Relaxed surfaces of Ba2Ti2Fe2As4O (I4/mmm)

Miller indices refer to the conventional cell with roughly a = 4.0 Å, c = 27.3 Å. A slab's termination, or an adsorbate's site, needn't be the most stable one. Unless it was free, the lattice is the bulk crystal's, which may come from another functional.

A (105) slab with H added as an adsorbate (24 As, 12 Ba, 12 Fe, 1 H, 6 O and 12 Ti atoms, net moment 4.6 μB), relaxed in RPBE with the first 35 atoms held:
67
Lattice="8.1611 0 0 -1.9332 17.2868 0 0 0 25.6826" pbc="T T F"
As 2.195 8.067 6.596
As 6.272 8.074 6.593
Ti -0.003 1.465 7.026
Ba 0.103 5.524 7.249
Ba 4.181 5.491 7.243
As 2.063 2.593 7.552
As 6.108 2.605 7.563
Fe 0.141 8.823 7.553
Fe 4.221 8.813 7.556
O 6.215 17.259 8.171
O 2.134 17.282 8.31
Ti 2.141 0.033 8.452
Ti 5.993 0.037 8.451
As 0.079 14.643 8.845
As 4.162 14.645 8.845
Fe 6.149 8.016 9.048
Fe 2.071 8.018 9.052
Ba 2.118 12.045 9.357
Ba 6.198 12.047 9.353
As 0.043 9.101 9.895
As 4.123 9.101 9.895
Ti 2.126 16.083 9.944
Ti 6.207 16.083 9.944
As 2.062 5.778 9.993
As 6.142 5.778 9.993
Ba 0 3.014 10.5
Ba 4.081 3.014 10.5
Fe 0.021 6.838 10.768
Fe 4.102 6.838 10.768
As 2.019 0.255 11.011
As 6.099 0.255 11.011
Ti 0.064 14.879 11.591
O 2.105 14.879 11.591
Ti 4.145 14.879 11.591
O 6.185 14.879 11.591
As 0.04 12.215 12.111
As 4.148 12.216 12.109
Fe 2.013 5.639 12.408
Fe 6.092 5.631 12.408
Ba 6.157 9.438 12.629
Ba 2.079 9.498 12.739
As 2.034 3.323 13.196
As 6.11 3.319 13.201
As -0.02 6.717 13.188
As 4.058 6.72 13.186
Ti 2.092 13.715 13.205
Ti 6.178 13.699 13.259
Ba 4.03 0.435 13.846
Ba 8.111 0.42 13.848
Fe 0 4.44 14.064
Fe 4.078 4.442 14.06
As 0.062 15.116 14.327
As 4.129 15.118 14.327
Ti 0.158 12.407 14.69
Ti 4.014 12.414 14.686
O 2.086 12.45 14.796
O 6.165 12.484 14.976
Fe 6.005 3.644 15.541
Fe 1.923 3.653 15.532
As 0.041 9.863 15.523
As 4.093 9.874 15.531
Ba 1.951 6.989 15.949
Ba 6.033 6.96 15.928
Ti 6.154 11.008 16.171
As -0.128 4.367 16.519
As 3.947 4.38 16.513
H 6.16 11.439 17.871

A (105) slab with H added as an adsorbate (24 As, 12 Ba, 12 Fe, 1 H, 6 O and 12 Ti atoms, net moment 3.9 μB), relaxed in RPBE with the first 35 atoms held:
67
Lattice="8.1611 0 0 -1.9332 17.2868 0 0 0 25.6826" pbc="T T F"
As 2.195 8.067 6.596
As 6.272 8.074 6.593
Ti -0.003 1.465 7.026
Ba 0.103 5.524 7.249
Ba 4.181 5.491 7.243
As 2.063 2.593 7.552
As 6.108 2.605 7.563
Fe 0.141 8.823 7.553
Fe 4.221 8.813 7.556
O 6.215 17.259 8.171
O 2.134 17.282 8.31
Ti 2.141 0.033 8.452
Ti 5.993 0.037 8.451
As 0.079 14.643 8.845
As 4.162 14.645 8.845
Fe 6.149 8.016 9.048
Fe 2.071 8.018 9.052
Ba 2.118 12.045 9.357
Ba 6.198 12.047 9.353
As 0.043 9.101 9.895
As 4.123 9.101 9.895
Ti 2.126 16.083 9.944
Ti 6.207 16.083 9.944
As 2.062 5.778 9.993
As 6.142 5.778 9.993
Ba 0 3.014 10.5
Ba 4.081 3.014 10.5
Fe 0.021 6.838 10.768
Fe 4.102 6.838 10.768
As 2.019 0.255 11.011
As 6.099 0.255 11.011
Ti 0.064 14.879 11.591
O 2.105 14.879 11.591
Ti 4.145 14.879 11.591
O 6.185 14.879 11.591
As 0.066 12.226 12.118
As 4.124 12.205 12.079
Fe 2.017 5.643 12.41
Fe 6.086 5.636 12.407
Ba 6.155 9.459 12.629
Ba 2.098 9.501 12.734
As 2.035 3.326 13.201
As 6.108 3.324 13.203
As -0.023 6.708 13.178
As 4.057 6.736 13.193
Ti 2.025 13.724 13.238
Ti 6.205 13.697 13.222
Ba 4.034 0.429 13.849
Ba 8.104 0.423 13.843
Fe -0.001 4.438 14.068
Fe 4.078 4.447 14.066
As 0.048 15.134 14.342
As 4.147 15.072 14.332
Ti 4.028 12.351 14.653
O 6.16 12.352 14.746
O 2.111 12.414 14.808
Ti 0.177 12.414 14.853
As 0.05 9.741 15.406
Fe 1.918 3.648 15.538
Fe 6.006 3.646 15.542
As 4.162 9.967 15.829
Ba 6.025 6.982 15.906
Ba 1.972 6.963 15.951
Ti 6.371 11.093 16.116
As -0.131 4.38 16.522
As 3.95 4.36 16.519
H -0.509 12.402 16.723

A (105) slab with N added as an adsorbate (24 As, 12 Ba, 12 Fe, 1 N, 6 O and 12 Ti atoms, net moment 3.1 μB), relaxed in RPBE with the first 35 atoms held:
67
Lattice="8.1611 0 0 -1.9332 17.2868 0 0 0 25.6826" pbc="T T F"
As 2.195 8.067 6.596
As 6.272 8.074 6.593
Ti -0.003 1.465 7.026
Ba 0.103 5.524 7.249
Ba 4.181 5.491 7.243
As 2.063 2.593 7.552
As 6.108 2.605 7.563
Fe 0.141 8.823 7.553
Fe 4.221 8.813 7.556
O 6.215 17.259 8.171
O 2.134 17.282 8.31
Ti 2.141 0.033 8.452
Ti 5.993 0.037 8.451
As 0.079 14.643 8.845
As 4.162 14.645 8.845
Fe 6.149 8.016 9.048
Fe 2.071 8.018 9.052
Ba 2.118 12.045 9.357
Ba 6.198 12.047 9.353
As 0.043 9.101 9.895
As 4.123 9.101 9.895
Ti 2.126 16.083 9.944
Ti 6.207 16.083 9.944
As 2.062 5.778 9.993
As 6.142 5.778 9.993
Ba 0 3.014 10.5
Ba 4.081 3.014 10.5
Fe 0.021 6.838 10.768
Fe 4.102 6.838 10.768
As 2.019 0.255 11.011
As 6.099 0.255 11.011
Ti 0.064 14.879 11.591
O 2.105 14.879 11.591
Ti 4.145 14.879 11.591
O 6.185 14.879 11.591
As 0.066 12.214 12.069
As 4.154 12.214 12.142
Fe 6.095 5.647 12.41
Fe 2.036 5.657 12.413
Ba 6.18 9.456 12.607
Ba 2.067 9.482 12.69
As 2.05 3.334 13.172
As 6.116 3.328 13.174
As -0.012 6.708 13.192
As 4.074 6.764 13.213
Ti 2.142 13.728 13.202
Ti 6.117 13.693 13.231
Ba -0.034 0.431 13.847
Ba 4.039 0.439 13.866
Fe 0.009 4.413 14.054
Fe 4.091 4.449 14.056
As 0.071 15.09 14.32
As 4.15 15.114 14.363
Ti 0.168 12.396 14.614
O 2.109 12.454 14.785
O 6.217 12.419 14.865
Ti 4.008 12.382 14.955
Fe 1.951 3.577 15.513
Fe 6.017 3.574 15.517
As 4.123 9.702 15.527
As 0.114 9.831 15.617
Ba 6.106 6.848 15.915
Ba 1.954 6.861 15.948
Ti 6.181 11.029 16.119
As -0.108 4.246 16.513
As 3.971 4.284 16.513
N 4.325 11.357 16.558

A (105) slab with N added as an adsorbate (24 As, 12 Ba, 12 Fe, 1 N, 6 O and 12 Ti atoms, net moment 2.1 μB), relaxed in RPBE with the first 35 atoms held:
67
Lattice="8.1611 0 0 -1.9332 17.2868 0 0 0 25.6826" pbc="T T F"
As 2.195 8.067 6.596
As 6.272 8.074 6.593
Ti -0.003 1.465 7.026
Ba 0.103 5.524 7.249
Ba 4.181 5.491 7.243
As 2.063 2.593 7.552
As 6.108 2.605 7.563
Fe 0.141 8.823 7.553
Fe 4.221 8.813 7.556
O 6.215 17.259 8.171
O 2.134 17.282 8.31
Ti 2.141 0.033 8.452
Ti 5.993 0.037 8.451
As 0.079 14.643 8.845
As 4.162 14.645 8.845
Fe 6.149 8.016 9.048
Fe 2.071 8.018 9.052
Ba 2.118 12.045 9.357
Ba 6.198 12.047 9.353
As 0.043 9.101 9.895
As 4.123 9.101 9.895
Ti 2.126 16.083 9.944
Ti 6.207 16.083 9.944
As 2.062 5.778 9.993
As 6.142 5.778 9.993
Ba 0 3.014 10.5
Ba 4.081 3.014 10.5
Fe 0.021 6.838 10.768
Fe 4.102 6.838 10.768
As 2.019 0.255 11.011
As 6.099 0.255 11.011
Ti 0.064 14.879 11.591
O 2.105 14.879 11.591
Ti 4.145 14.879 11.591
O 6.185 14.879 11.591
As 4.167 12.194 12.141
As 0.057 12.253 12.118
Fe 1.968 5.63 12.411
Fe 6.085 5.639 12.399
Ba 2.144 9.426 12.769
Ba 6.207 9.394 12.793
As 1.932 3.33 13.118
As 6.129 3.313 13.066
As 4.033 6.599 13.203
As -0.042 6.721 13.207
Ti 2.265 13.792 13.316
Ti 6.023 13.761 13.268
Ba -0.021 0.526 13.924
Ba 4.023 0.526 13.977
Fe 4.063 4.249 14.032
Fe -0.083 4.459 14.007
As 0.076 15.15 14.301
As 4.167 15.308 14.288
Ti -0.06 12.543 14.631
Ti 4.171 12.077 14.803
O 2.319 12.543 14.804
O 6.133 12.528 14.867
Fe 6.009 3.344 15.383
Fe 1.862 3.645 15.438
As 0.285 10.163 15.357
As 4.207 9.646 15.618
As 3.918 3.144 16.358
As -0.226 4.163 16.422
Ba 5.256 6.4 16.37
Ba 1.028 7.324 16.427
Ti 6.488 9.74 16.773
N 6.884 8.15 17.301

A (105) slab (24 As, 12 Ba, 12 Fe, 6 O and 12 Ti atoms, net moment 5.4 μB), relaxed in RPBE with the first 35 atoms held:
66
Lattice="8.1611 0 0 -1.9332 17.2868 0 0 0 25.6826" pbc="T T F"
As 2.195 8.067 6.596
As 6.272 8.074 6.593
Ti -0.003 1.465 7.026
Ba 0.103 5.524 7.249
Ba 4.181 5.491 7.243
As 2.063 2.593 7.552
As 6.108 2.605 7.563
Fe 0.141 8.823 7.553
Fe 4.221 8.813 7.556
O 6.215 17.259 8.171
O 2.134 17.282 8.31
Ti 2.141 0.033 8.452
Ti 5.993 0.037 8.451
As 0.079 14.643 8.845
As 4.162 14.645 8.845
Fe 6.149 8.016 9.048
Fe 2.071 8.018 9.052
Ba 2.118 12.045 9.357
Ba 6.198 12.047 9.353
As 0.043 9.101 9.895
As 4.123 9.101 9.895
Ti 2.126 16.083 9.944
Ti 6.207 16.083 9.944
As 2.062 5.778 9.993
As 6.142 5.778 9.993
Ba 0 3.014 10.5
Ba 4.081 3.014 10.5
Fe 0.021 6.838 10.768
Fe 4.102 6.838 10.768
As 2.019 0.255 11.011
As 6.099 0.255 11.011
Ti 0.064 14.879 11.591
O 2.105 14.879 11.591
Ti 4.145 14.879 11.591
O 6.185 14.879 11.591
As 0.038 12.205 12.106
As 4.15 12.205 12.105
Fe 2.013 5.638 12.407
Fe 6.094 5.628 12.406
Ba 6.157 9.418 12.629
Ba 2.079 9.484 12.75
As 2.03 3.321 13.188
As 6.108 3.317 13.194
As -0.021 6.712 13.192
As 4.058 6.712 13.19
Ti 2.092 13.714 13.205
Ti 6.177 13.7 13.245
Ba -0.048 0.425 13.843
Ba 4.031 0.438 13.843
Fe -0.005 4.426 14.063
Fe 4.075 4.426 14.061
As 0.06 15.104 14.34
As 4.13 15.106 14.34
Ti 0.158 12.411 14.675
Ti 4.015 12.419 14.671
O 2.085 12.429 14.782
O 6.165 12.478 14.968
Fe 1.919 3.612 15.527
Fe 6 3.607 15.536
As 0.048 9.851 15.61
As 4.084 9.864 15.618
Ba 1.954 6.926 15.932
Ba 6.034 6.907 15.912
Ti 6.153 10.991 16.12
As -0.131 4.323 16.518
As 3.944 4.325 16.516

A (105) slab with N added as an adsorbate (24 As, 12 Ba, 12 Fe, 1 N, 6 O and 12 Ti atoms, net moment 3.3 μB), relaxed in RPBE with the first 41 atoms held:
67
Lattice="8.1611 0 0 -1.9332 17.2868 0 0 0 25.6826" pbc="T T F"
As 2.195 8.067 6.596
As 6.272 8.074 6.593
Ti -0.003 1.465 7.026
Ba 0.103 5.524 7.249
Ba 4.181 5.491 7.243
As 2.063 2.593 7.552
As 6.108 2.605 7.563
Fe 0.141 8.823 7.553
Fe 4.221 8.813 7.556
O 6.215 17.259 8.171
O 2.134 17.282 8.31
Ti 2.141 0.033 8.452
Ti 5.993 0.037 8.451
As 0.079 14.643 8.845
As 4.162 14.645 8.845
Fe 6.149 8.016 9.048
Fe 2.071 8.018 9.052
Ba 2.118 12.045 9.357
Ba 6.198 12.047 9.353
As 0.043 9.101 9.895
As 4.123 9.101 9.895
Ti 2.126 16.083 9.944
Ti 6.207 16.083 9.944
As 2.062 5.778 9.993
As 6.142 5.778 9.993
Ba 0 3.014 10.5
Ba 4.081 3.014 10.5
Fe 0.021 6.838 10.768
Fe 4.102 6.838 10.768
As 2.019 0.255 11.011
As 6.099 0.255 11.011
Ti 0.064 14.879 11.591
O 2.105 14.879 11.591
Ti 4.145 14.879 11.591
O 6.185 14.879 11.591
As 0.043 12.216 12.172
As 4.123 12.216 12.172
Fe 2.04 5.634 12.415
Fe 6.121 5.634 12.415
Ba 2.062 9.458 12.683
Ba 6.142 9.458 12.683
As 2.048 3.32 13.18
As 6.116 3.32 13.179
As 0 6.704 13.194
As 4.083 6.745 13.211
Ti 2.115 13.743 13.228
Ti 6.12 13.704 13.253
Ba -0.037 0.447 13.857
Ba 4.037 0.45 13.869
Fe 0.01 4.407 14.06
Fe 4.09 4.438 14.059
As 0.057 15.113 14.33
As 4.142 15.127 14.363
Ti 0.16 12.409 14.692
O 2.096 12.489 14.835
O 6.2 12.436 14.912
Ti 3.993 12.402 14.969
Fe 1.946 3.573 15.52
Fe 6.012 3.566 15.523
As 4.092 9.708 15.541
As 0.088 9.834 15.648
Ba 6.099 6.843 15.936
Ba 1.944 6.861 15.954
Ti 6.15 11.031 16.151
As -0.113 4.246 16.517
As 3.966 4.291 16.514
N 4.295 11.355 16.572

A (105) slab with H added as an adsorbate (24 As, 12 Ba, 12 Fe, 1 H, 6 O and 12 Ti atoms, net moment 4.5 μB), relaxed in RPBE with the first 41 atoms held:
67
Lattice="8.1611 0 0 -1.9332 17.2868 0 0 0 25.6826" pbc="T T F"
As 2.195 8.067 6.596
As 6.272 8.074 6.593
Ti -0.003 1.465 7.026
Ba 0.103 5.524 7.249
Ba 4.181 5.491 7.243
As 2.063 2.593 7.552
As 6.108 2.605 7.563
Fe 0.141 8.823 7.553
Fe 4.221 8.813 7.556
O 6.215 17.259 8.171
O 2.134 17.282 8.31
Ti 2.141 0.033 8.452
Ti 5.993 0.037 8.451
As 0.079 14.643 8.845
As 4.162 14.645 8.845
Fe 6.149 8.016 9.048
Fe 2.071 8.018 9.052
Ba 2.118 12.045 9.357
Ba 6.198 12.047 9.353
As 0.043 9.101 9.895
As 4.123 9.101 9.895
Ti 2.126 16.083 9.944
Ti 6.207 16.083 9.944
As 2.062 5.778 9.993
As 6.142 5.778 9.993
Ba 0 3.014 10.5
Ba 4.081 3.014 10.5
Fe 0.021 6.838 10.768
Fe 4.102 6.838 10.768
As 2.019 0.255 11.011
As 6.099 0.255 11.011
Ti 0.064 14.879 11.591
O 2.105 14.879 11.591
Ti 4.145 14.879 11.591
O 6.185 14.879 11.591
As 0.043 12.216 12.172
As 4.123 12.216 12.172
Fe 2.04 5.634 12.415
Fe 6.121 5.634 12.415
Ba 2.062 9.458 12.683
Ba 6.142 9.458 12.683
As 2.043 3.321 13.203
As 6.12 3.324 13.21
As 0.002 6.722 13.187
As 4.081 6.724 13.187
Ti 2.089 13.734 13.231
Ti 6.174 13.716 13.28
Ba -0.048 0.438 13.849
Ba 4.032 0.452 13.853
Fe 0.012 4.447 14.069
Fe 4.085 4.449 14.063
As 0.055 15.142 14.331
As 4.129 15.143 14.331
Ti 0.158 12.432 14.733
Ti 4.001 12.441 14.732
O 2.079 12.503 14.855
O 6.16 12.509 15.013
Fe 1.93 3.668 15.538
Fe 6.017 3.659 15.548
As 0.039 9.883 15.538
As 4.085 9.894 15.543
Ba 1.965 7.013 15.946
Ba 6.044 6.974 15.944
Ti 6.148 11.022 16.195
As -0.117 4.394 16.524
As 3.955 4.393 16.515
H 6.153 11.451 17.896

A (105) slab with H added as an adsorbate (24 As, 12 Ba, 12 Fe, 1 H, 6 O and 12 Ti atoms, net moment 3.9 μB), relaxed in RPBE with the first 41 atoms held:
67
Lattice="8.1611 0 0 -1.9332 17.2868 0 0 0 25.6826" pbc="T T F"
As 2.195 8.067 6.596
As 6.272 8.074 6.593
Ti -0.003 1.465 7.026
Ba 0.103 5.524 7.249
Ba 4.181 5.491 7.243
As 2.063 2.593 7.552
As 6.108 2.605 7.563
Fe 0.141 8.823 7.553
Fe 4.221 8.813 7.556
O 6.215 17.259 8.171
O 2.134 17.282 8.31
Ti 2.141 0.033 8.452
Ti 5.993 0.037 8.451
As 0.079 14.643 8.845
As 4.162 14.645 8.845
Fe 6.149 8.016 9.048
Fe 2.071 8.018 9.052
Ba 2.118 12.045 9.357
Ba 6.198 12.047 9.353
As 0.043 9.101 9.895
As 4.123 9.101 9.895
Ti 2.126 16.083 9.944
Ti 6.207 16.083 9.944
As 2.062 5.778 9.993
As 6.142 5.778 9.993
Ba 0 3.014 10.5
Ba 4.081 3.014 10.5
Fe 0.021 6.838 10.768
Fe 4.102 6.838 10.768
As 2.019 0.255 11.011
As 6.099 0.255 11.011
Ti 0.064 14.879 11.591
O 2.105 14.879 11.591
Ti 4.145 14.879 11.591
O 6.185 14.879 11.591
As 0.043 12.216 12.172
As 4.123 12.216 12.172
Fe 2.04 5.634 12.415
Fe 6.121 5.634 12.415
Ba 2.062 9.458 12.683
Ba 6.142 9.458 12.683
As 2.045 3.321 13.207
As 6.119 3.325 13.209
As 0.001 6.712 13.179
As 4.079 6.739 13.192
Ti 2.025 13.735 13.259
Ti 6.199 13.72 13.253
Ba 8.105 0.435 13.844
Ba 4.036 0.448 13.865
Fe 0.011 4.444 14.071
Fe 4.087 4.453 14.062
As 4.144 15.105 14.335
As 0.049 15.162 14.345
Ti 4.024 12.373 14.721
O 6.16 12.398 14.811
Ti 0.182 12.445 14.89
O 2.111 12.468 14.874
As 0.059 9.766 15.41
Fe 1.928 3.664 15.543
Fe 6.026 3.655 15.55
Ba 6.035 6.989 15.921
As 4.174 9.986 15.869
Ba 1.988 6.985 15.95
Ti 6.385 11.114 16.156
As -0.117 4.409 16.531
As 3.963 4.377 16.515
H -0.482 12.411 16.769

A (105) slab with OH added as an adsorbate (24 As, 12 Ba, 12 Fe, 1 H, 7 O and 12 Ti atoms, net moment 4.3 μB), relaxed in RPBE with the first 41 atoms held:
68
Lattice="8.1611 0 0 -1.9332 17.2868 0 0 0 25.6826" pbc="T T F"
As 2.195 8.067 6.596
As 6.272 8.074 6.593
Ti -0.003 1.465 7.026
Ba 0.103 5.524 7.249
Ba 4.181 5.491 7.243
As 2.063 2.593 7.552
As 6.108 2.605 7.563
Fe 0.141 8.823 7.553
Fe 4.221 8.813 7.556
O 6.215 17.259 8.171
O 2.134 17.282 8.31
Ti 2.141 0.033 8.452
Ti 5.993 0.037 8.451
As 0.079 14.643 8.845
As 4.162 14.645 8.845
Fe 6.149 8.016 9.048
Fe 2.071 8.018 9.052
Ba 2.118 12.045 9.357
Ba 6.198 12.047 9.353
As 0.043 9.101 9.895
As 4.123 9.101 9.895
Ti 2.126 16.083 9.944
Ti 6.207 16.083 9.944
As 2.062 5.778 9.993
As 6.142 5.778 9.993
Ba 0 3.014 10.5
Ba 4.081 3.014 10.5
Fe 0.021 6.838 10.768
Fe 4.102 6.838 10.768
As 2.019 0.255 11.011
As 6.099 0.255 11.011
Ti 0.064 14.879 11.591
O 2.105 14.879 11.591
Ti 4.145 14.879 11.591
O 6.185 14.879 11.591
As 0.043 12.216 12.172
As 4.123 12.216 12.172
Fe 2.04 5.634 12.415
Fe 6.121 5.634 12.415
Ba 2.062 9.458 12.683
Ba 6.142 9.458 12.683
As 2.077 3.318 13.119
As 6.067 3.328 13.119
As 0.005 6.666 13.233
As 4.081 6.744 13.187
Ti 2.098 13.743 13.229
Ti 6.16 13.735 13.263
Ba 4.038 0.468 13.879
Ba -0.054 0.524 13.999
Fe 4.061 4.468 13.995
Fe 0.03 4.321 14.073
As 4.131 15.145 14.344
As 0.054 15.152 14.335
Ti 0.164 12.49 14.71
Ti 4.012 12.469 14.73
O 2.087 12.514 14.856
O 6.162 12.554 15.034
Fe 1.984 3.515 15.442
Fe 5.944 3.468 15.443
As 0.035 9.942 15.545
As 4.142 9.916 15.674
Ba 6.174 6.86 16.141
Ba 1.947 6.989 16.132
Ti 6.187 11.065 16.166
As -0.123 3.231 16.344
As 3.96 4.32 16.434
O -0.008 6.744 17.673
H 0.016 5.933 18.208

A (105) slab with Cl added as an adsorbate (24 As, 12 Ba, 1 Cl, 12 Fe, 6 O and 12 Ti atoms, net moment 4.4 μB), relaxed in RPBE with the first 35 atoms held:
67
Lattice="8.1611 0 0 -1.9332 17.2868 0 0 0 25.6826" pbc="T T F"
As 2.195 8.067 6.596
As 6.272 8.074 6.593
Ti -0.003 1.465 7.026
Ba 0.103 5.524 7.249
Ba 4.181 5.491 7.243
As 2.063 2.593 7.552
As 6.108 2.605 7.563
Fe 0.141 8.823 7.553
Fe 4.221 8.813 7.556
O 6.215 17.259 8.171
O 2.134 17.282 8.31
Ti 2.141 0.033 8.452
Ti 5.993 0.037 8.451
As 0.079 14.643 8.845
As 4.162 14.645 8.845
Fe 6.149 8.016 9.048
Fe 2.071 8.018 9.052
Ba 2.118 12.045 9.357
Ba 6.198 12.047 9.353
As 0.043 9.101 9.895
As 4.123 9.101 9.895
Ti 2.126 16.083 9.944
Ti 6.207 16.083 9.944
As 2.062 5.778 9.993
As 6.142 5.778 9.993
Ba 0 3.014 10.5
Ba 4.081 3.014 10.5
Fe 0.021 6.838 10.768
Fe 4.102 6.838 10.768
As 2.019 0.255 11.011
As 6.099 0.255 11.011
Ti 0.064 14.879 11.591
O 2.105 14.879 11.591
Ti 4.145 14.879 11.591
O 6.185 14.879 11.591
As 0.039 12.214 12.103
As 4.15 12.215 12.101
Fe 2.015 5.643 12.409
Fe 6.096 5.636 12.407
Ba 6.156 9.444 12.636
Ba 2.079 9.498 12.73
As 2.036 3.326 13.201
As 6.113 3.323 13.208
As -0.018 6.721 13.189
As 4.06 6.723 13.187
Ti 2.093 13.704 13.199
Ti 6.177 13.695 13.261
Ba 4.03 0.423 13.836
Ba 8.112 0.404 13.838
Fe 0.004 4.446 14.067
Fe 4.081 4.449 14.065
As 0.066 15.112 14.322
As 4.126 15.115 14.323
Ti 0.152 12.394 14.686
Ti 4.019 12.402 14.683
O 2.086 12.443 14.787
O 6.166 12.488 14.966
Fe 1.928 3.669 15.536
Fe 6.008 3.663 15.546
As 0.014 9.87 15.498
As 4.122 9.882 15.503
Ba 6.037 6.977 15.937
Ba 1.954 6.998 15.957
Ti 6.155 11.045 16.222
As -0.123 4.386 16.52
As 3.951 4.398 16.516
Cl 6.157 11.557 18.433

A (105) slab with S added as an adsorbate (24 As, 12 Ba, 12 Fe, 6 O, 1 S and 12 Ti atoms, net moment 4.7 μB), relaxed in RPBE with the first 35 atoms held:
67
Lattice="8.1611 0 0 -1.9332 17.2868 0 0 0 25.6826" pbc="T T F"
As 2.195 8.067 6.596
As 6.272 8.074 6.593
Ti -0.003 1.465 7.026
Ba 0.103 5.524 7.249
Ba 4.181 5.491 7.243
As 2.063 2.593 7.552
As 6.108 2.605 7.563
Fe 0.141 8.823 7.553
Fe 4.221 8.813 7.556
O 6.215 17.259 8.171
O 2.134 17.282 8.31
Ti 2.141 0.033 8.452
Ti 5.993 0.037 8.451
As 0.079 14.643 8.845
As 4.162 14.645 8.845
Fe 6.149 8.016 9.048
Fe 2.071 8.018 9.052
Ba 2.118 12.045 9.357
Ba 6.198 12.047 9.353
As 0.043 9.101 9.895
As 4.123 9.101 9.895
Ti 2.126 16.083 9.944
Ti 6.207 16.083 9.944
As 2.062 5.778 9.993
As 6.142 5.778 9.993
Ba 0 3.014 10.5
Ba 4.081 3.014 10.5
Fe 0.021 6.838 10.768
Fe 4.102 6.838 10.768
As 2.019 0.255 11.011
As 6.099 0.255 11.011
Ti 0.064 14.879 11.591
O 2.105 14.879 11.591
Ti 4.145 14.879 11.591
O 6.185 14.879 11.591
As 0.033 12.208 12.059
As 4.14 12.209 12.133
Fe 2.036 5.668 12.413
Fe 6.092 5.651 12.409
Ba 6.176 9.424 12.569
Ba 2.052 9.503 12.72
As 2.043 3.343 13.161
As 6.106 3.333 13.165
As -0.016 6.71 13.198
As 4.076 6.774 13.219
Ti 2.123 13.724 13.22
Ti 6.139 13.694 13.235
Ba -0.041 0.434 13.865
Ba 4.033 0.441 13.86
Fe 0.002 4.408 14.051
Fe 4.085 4.45 14.054
As 0.053 15.081 14.332
As 4.133 15.114 14.363
Ti 0.147 12.37 14.611
O 2.057 12.382 14.73
Ti 4.009 12.458 14.809
O 6.189 12.43 14.882
Fe 1.941 3.55 15.502
Fe 6.004 3.544 15.509
As 4.092 9.643 15.554
As 0.001 9.795 15.616
Ba 1.941 6.834 15.947
Ba 6.088 6.807 15.945
Ti 6.131 11.017 16.109
As -0.117 4.202 16.505
As 3.957 4.257 16.506
S 4.011 11.435 17.13

A (105) slab with S added as an adsorbate (24 As, 12 Ba, 12 Fe, 6 O, 1 S and 12 Ti atoms, net moment 5.7 μB), relaxed in RPBE with the first 35 atoms held:
67
Lattice="8.1611 0 0 -1.9332 17.2868 0 0 0 25.6826" pbc="T T F"
As 2.195 8.067 6.596
As 6.272 8.074 6.593
Ti -0.003 1.465 7.026
Ba 0.103 5.524 7.249
Ba 4.181 5.491 7.243
As 2.063 2.593 7.552
As 6.108 2.605 7.563
Fe 0.141 8.823 7.553
Fe 4.221 8.813 7.556
O 6.215 17.259 8.171
O 2.134 17.282 8.31
Ti 2.141 0.033 8.452
Ti 5.993 0.037 8.451
As 0.079 14.643 8.845
As 4.162 14.645 8.845
Fe 6.149 8.016 9.048
Fe 2.071 8.018 9.052
Ba 2.118 12.045 9.357
Ba 6.198 12.047 9.353
As 0.043 9.101 9.895
As 4.123 9.101 9.895
Ti 2.126 16.083 9.944
Ti 6.207 16.083 9.944
As 2.062 5.778 9.993
As 6.142 5.778 9.993
Ba 0 3.014 10.5
Ba 4.081 3.014 10.5
Fe 0.021 6.838 10.768
Fe 4.102 6.838 10.768
As 2.019 0.255 11.011
As 6.099 0.255 11.011
Ti 0.064 14.879 11.591
O 2.105 14.879 11.591
Ti 4.145 14.879 11.591
O 6.185 14.879 11.591
As 0.032 12.189 12.082
As 4.151 12.187 12.068
Fe 2.02 5.647 12.416
Fe 6.101 5.692 12.395
Ba 6.154 9.419 12.614
Ba 2.074 9.489 12.742
As 2.014 3.33 13.211
As 6.108 3.429 13.209
As 4.058 6.744 13.186
As -0.009 6.764 13.19
Ti 2.08 13.692 13.187
Ti 6.192 13.673 13.22
Fe 4.061 4.451 14.002
Ba 4.045 0.457 14.074
Fe -0.008 4.504 14.068
Ba 8.048 0.481 14.162
As 0.057 15.045 14.347
As 4.127 14.997 14.311
Ti 4.012 12.376 14.627
Ti 0.152 12.375 14.659
O 2.083 12.355 14.723
O 6.161 12.441 14.939
Fe 1.94 3.732 15.533
As 0.032 9.849 15.65
As 4.089 9.848 15.63
Fe 6.034 3.287 15.656
Ba 6.056 6.928 15.886
Ba 1.97 6.998 15.947
Ti 6.141 10.995 16.129
S 5.996 1.152 16.224
As 4.002 4.439 16.418
As -0.136 4.38 16.49
